Relaxed structures: BeP2

In BeP2, one Be atom in 16 was replaced by Li, Mg or Sc. All runs used one cell of 48 atoms, in which the atoms and the lattice relaxed.

BeP2 (P41212), relaxed in r2SCAN:
{"group": "P4_12_12", "cell": {"a": 4.8, "c": 17.105}, "sites": [["Be", "8b", 0.1468, 0.6572, 0.447], ["P", "8b", 0.0081, 0.0173, 0.1243], ["P", "8b", 0.1693, 0.3202, 0.6975]]}

BeP2 (P41212), relaxed in PBEsol:
{"group": "P4_12_12", "cell": {"a": 4.77, "c": 16.997}, "sites": [["Be", "8b", 0.145, 0.6562, 0.4474], ["P", "8b", 0.0106, 0.0188, 0.1243], ["P", "8b", 0.1682, 0.3202, 0.6979]]}

Li substituting for Be in BeP2 (P41212), 1 in 16, spin-polarized, relaxed in r2SCAN:
48
Lattice="-4.8287 4.8304 0.007 -4.7877 -4.7894 -0.0047 4.8041 0.0002 17.2561" pbc="T T T"
Be -5.553 -3.113 0.877
P -3.979 -1.532 0.874
Be -5.545 1.684 0.873
P -3.997 3.227 0.863
P -2.333 -2.323 2.068
P -0.027 0.039 2.086
P -4.826 0.082 2.148
P -2.372 2.468 2.114
P -3.156 -3.996 3.22
Be -6.461 -0.684 3.33
Be -1.63 -0.71 3.379
P -3.218 0.867 3.405
Li -4.09 -2.927 5.038
P -0.839 -1.542 5.247
P -5.845 -1.401 5.238
Be -4.127 1.681 5.242
P -4.938 0.101 6.495
P -0.057 0.051 6.542
P -2.539 2.421 6.513
P -2.369 -2.37 6.63
Be -1.718 0.826 7.733
P -3.287 -0.748 7.753
Be -6.5 0.791 7.81
P -3.309 4.007 7.803
P -0.795 -3.264 9.599
Be -4.043 -1.657 9.573
Be 0.755 -1.7 9.604
P -0.827 1.562 9.57
P -2.435 -2.468 10.796
P -4.772 -0.061 10.846
P 0.029 -0.069 10.818
P -2.455 2.333 10.81
Be 1.638 0.707 12.043
P -1.588 -0.851 12.054
Be -3.158 0.718 12.06
P -1.618 3.955 12.071
Be -0.693 -1.645 13.85
P 0.849 1.594 13.845
P -3.948 1.611 13.86
Be -0.725 3.166 13.869
P -2.309 -2.355 15.088
P -4.731 -0.015 15.085
P 0.079 -0.035 15.074
P -2.332 2.453 15.122
Be -3.109 -0.756 16.314
Be 1.695 -0.755 16.319
P -1.547 0.811 16.331
P 3.26 0.809 16.323

Li substituting for Be in BeP2 (P41212), 1 in 16, spin-polarized, relaxed in PBEsol:
48
Lattice="-4.799 4.7965 0.0102 -4.7564 -4.7539 -0.0079 4.7737 0.0109 17.1518" pbc="T T T"
Be -5.512 -3.087 0.864
P -3.958 -1.529 0.862
Be -5.51 1.671 0.864
P -3.979 3.197 0.851
P -2.306 -2.311 2.058
P -0.043 0.036 2.074
P -4.807 0.082 2.134
P -2.346 2.449 2.1
P -3.135 -3.983 3.213
Be -6.42 -0.684 3.31
Be -1.63 -0.704 3.363
P -3.195 0.857 3.395
Li -4.022 -2.834 4.974
P -0.828 -1.518 5.208
P -5.818 -1.392 5.209
Be -4.114 1.681 5.2
P -4.915 0.122 6.458
P -0.053 0.109 6.478
P -2.545 2.402 6.482
P -2.345 -2.352 6.602
P -3.265 -0.726 7.718
Be -1.712 0.827 7.689
Be -6.468 0.783 7.777
P -3.299 4.003 7.763
P -0.784 -3.232 9.534
Be 0.742 -1.683 9.538
Be -4.021 -1.643 9.511
P -0.817 1.561 9.504
P -2.432 -2.448 10.732
P -2.454 2.319 10.742
P -4.729 -0.059 10.784
P 0.04 -0.065 10.753
P -1.584 -0.835 11.991
Be -3.133 0.714 11.994
Be 1.631 0.699 11.978
P -1.616 3.934 12.009
Be -0.679 -1.631 13.759
P -3.923 1.613 13.768
P 0.842 1.594 13.754
Be -0.714 3.144 13.781
P -2.288 -2.318 14.993
P -4.696 -0.02 14.993
P 0.085 -0.041 14.985
P -2.311 2.455 15.032
Be -3.084 -0.74 16.219
Be 1.691 -0.74 16.226
P -1.539 0.805 16.241
P 3.238 0.804 16.233

Mg substituting for Be in BeP2 (P41212), 1 in 16, relaxed in r2SCAN:
48
Lattice="-4.8285 4.8331 0.0103 -4.8258 -4.8304 0.0037 4.8022 0.0104 17.2682" pbc="T T T"
P -3.98 3.228 0.848
Be -5.581 -3.143 0.87
P -3.997 -1.537 0.859
Be -5.54 1.682 0.858
P -2.325 -2.316 2.029
P -0.028 0.031 2.064
P -2.362 2.469 2.114
P -4.832 0.075 2.15
P -3.161 -4.011 3.139
Be -6.49 -0.696 3.308
Be -1.626 -0.736 3.394
P -3.218 0.865 3.41
Mg -4.206 -3.089 5.115
P -0.881 -1.593 5.303
P -5.936 -1.357 5.263
Be -4.132 1.671 5.267
P -4.952 0.104 6.528
P -2.548 2.426 6.543
P -2.426 -2.411 6.641
P -0.138 -0.03 6.604
P -3.313 -0.787 7.775
Be -6.543 0.771 7.832
Be -1.736 0.798 7.77
P -3.32 4.005 7.839
P -0.826 -3.289 9.617
Be -4.088 -1.689 9.597
Be 0.74 -1.718 9.624
P -0.841 1.562 9.592
P -2.468 -2.492 10.814
P 0.015 -0.077 10.834
P -2.465 2.331 10.84
P -4.806 -0.086 10.873
Be 1.632 0.717 12.049
P -1.608 -0.867 12.064
Be -3.179 0.703 12.078
P -1.621 3.969 12.085
Be -0.713 -1.66 13.86
P -3.968 1.595 13.879
P 0.845 1.606 13.853
Be -0.731 3.179 13.886
P -2.34 -2.376 15.094
P -4.757 -0.035 15.102
P 0.072 -0.035 15.071
P -2.344 2.448 15.135
Be -3.125 -0.771 16.325
Be 1.687 -0.748 16.318
P -1.552 0.802 16.338
P 3.261 0.826 16.322

Mg substituting for Be in BeP2 (P41212), 1 in 16, relaxed in PBEsol:
48
Lattice="-4.7973 4.8044 0.0084 -4.7939 -4.801 0.0068 4.7685 0.0012 17.1551" pbc="T T T"
P -3.974 -1.528 0.841
Be -5.496 1.675 0.841
P -3.957 3.202 0.826
Be -5.536 -3.114 0.863
P -2.291 -2.292 2.011
P -0.04 0.032 2.044
P -4.804 0.083 2.133
P -2.336 2.455 2.1
P -3.129 -3.99 3.114
Be -6.443 -0.689 3.283
Be -1.612 -0.728 3.382
P -3.183 0.852 3.399
Mg -4.195 -3.058 5.059
P -5.921 -1.336 5.23
Be -4.115 1.659 5.221
P -0.875 -1.592 5.266
P -4.929 0.12 6.494
P -2.549 2.398 6.503
P -2.417 -2.41 6.606
P -0.146 -0.019 6.565
P -3.294 -0.779 7.739
Be -1.738 0.79 7.728
Be -6.517 0.756 7.793
P -3.304 3.982 7.803
Be -4.067 -1.692 9.533
P -0.832 1.55 9.524
P -0.816 -3.274 9.551
Be 0.728 -1.723 9.563
P -2.465 -2.489 10.749
P -4.766 -0.097 10.803
P 0.022 -0.09 10.764
P -2.465 2.301 10.773
P -1.607 -0.868 11.998
Be -3.157 0.683 12.007
Be 1.624 0.696 11.974
P -1.62 3.938 12.013
Be -0.699 -1.662 13.764
P -3.944 1.583 13.783
P 0.836 1.597 13.75
Be -0.719 3.149 13.787
P -2.317 -2.361 14.995
P -4.721 -0.055 15.007
P 0.079 -0.053 14.971
P -2.321 2.438 15.034
Be -3.097 -0.772 16.223
Be 1.685 -0.747 16.215
P -1.545 0.781 16.236
P 3.239 0.807 16.226

Sc substituting for Be in BeP2 (P41212), 1 in 16, relaxed in r2SCAN:
48
Lattice="-4.8459 4.8298 0.0075 -4.8146 -4.7986 -0.0412 4.8907 0.0717 17.2295" pbc="T T T"
Be -5.611 -3.155 0.815
P -4.053 3.153 0.844
P -4.034 -1.581 0.853
Be -5.603 1.636 0.869
P -0.129 -0.053 2.034
P -2.39 -2.383 2.087
P -4.881 0.029 2.121
P -2.387 2.416 2.095
P -8.074 0.673 3.106
Be -6.507 -0.753 3.252
Be -1.681 -0.747 3.39
P -3.262 0.838 3.392
Sc -3.717 -2.45 4.815
P -5.949 -1.32 5.224
Be -4.113 1.732 5.213
P -0.765 -1.456 5.271
P 0.041 0.308 6.395
P -4.876 0.146 6.461
P -2.574 2.465 6.528
P -2.149 -2.318 6.739
P -3.199 -0.69 7.746
Be -1.632 0.908 7.685
P -3.324 4.131 7.741
Be -6.44 0.758 7.832
Be -4.003 -1.604 9.548
Be 0.782 -1.622 9.543
P -0.774 1.638 9.536
P -0.737 -3.232 9.586
P -2.395 -2.418 10.765
P -4.734 -0.018 10.833
P 0.073 -0.004 10.782
P -2.426 2.405 10.755
P -1.547 -0.791 12.014
Be -3.12 0.78 12.021
Be 1.682 0.756 12.025
P -1.588 4.003 12.051
Be -0.66 -1.599 13.809
P 0.88 1.635 13.826
P -3.926 1.659 13.819
Be -0.697 3.203 13.846
P -2.297 -2.316 15.017
P -4.722 0.015 15.022
P 0.108 0.001 15.06
P -2.311 2.494 15.09
Be -3.102 -0.729 16.252
Be 1.74 -0.715 16.286
P -1.538 0.839 16.303
P 3.305 0.85 16.284

Sc substituting for Be in BeP2 (P41212), 1 in 16, relaxed in PBEsol:
48
Lattice="-4.8193 4.7835 -0.0049 -4.787 -4.7514 -0.0378 4.8797 0.0429 17.1022" pbc="T T T"
Be -5.58 -3.106 0.808
P -4.025 -1.562 0.843
P -4.042 3.134 0.832
Be -5.582 1.636 0.858
P -0.151 -0.031 2.031
P -2.376 -2.352 2.081
P -4.881 0.04 2.108
P -2.371 2.409 2.073
P -3.239 -4.088 3.137
Be -6.499 -0.727 3.238
Be -1.678 -0.729 3.368
P -3.25 0.828 3.369
Sc -3.604 -2.266 4.772
P -5.928 -1.373 5.154
P -0.732 -1.429 5.227
Be -4.101 1.707 5.15
P 0.072 0.364 6.32
P -4.845 0.104 6.373
P -2.578 2.4 6.479
P -2.067 -2.34 6.707
Be -1.616 0.866 7.614
P -3.16 -0.718 7.677
P -3.311 4.09 7.669
Be -6.382 0.683 7.772
P -0.756 1.591 9.444
P -0.705 -3.236 9.506
Be -3.972 -1.63 9.456
Be 0.785 -1.639 9.46
P -2.379 -2.433 10.673
P -4.677 -0.059 10.748
P 0.095 -0.038 10.698
P -2.417 2.348 10.659
P -1.532 -0.812 11.929
Be -3.083 0.737 11.93
Be 1.69 0.711 11.936
P -1.573 3.937 11.958
Be -0.637 -1.616 13.7
P -3.894 1.622 13.7
P 0.885 1.598 13.712
Be -0.676 3.138 13.728
P -2.269 -2.302 14.904
P -4.681 -0.024 14.908
P 0.123 -0.038 14.951
P -2.283 2.461 14.969
Be -3.069 -0.737 16.138
Be 1.747 -0.724 16.176
P -1.522 0.805 16.188
P 3.294 0.815 16.173
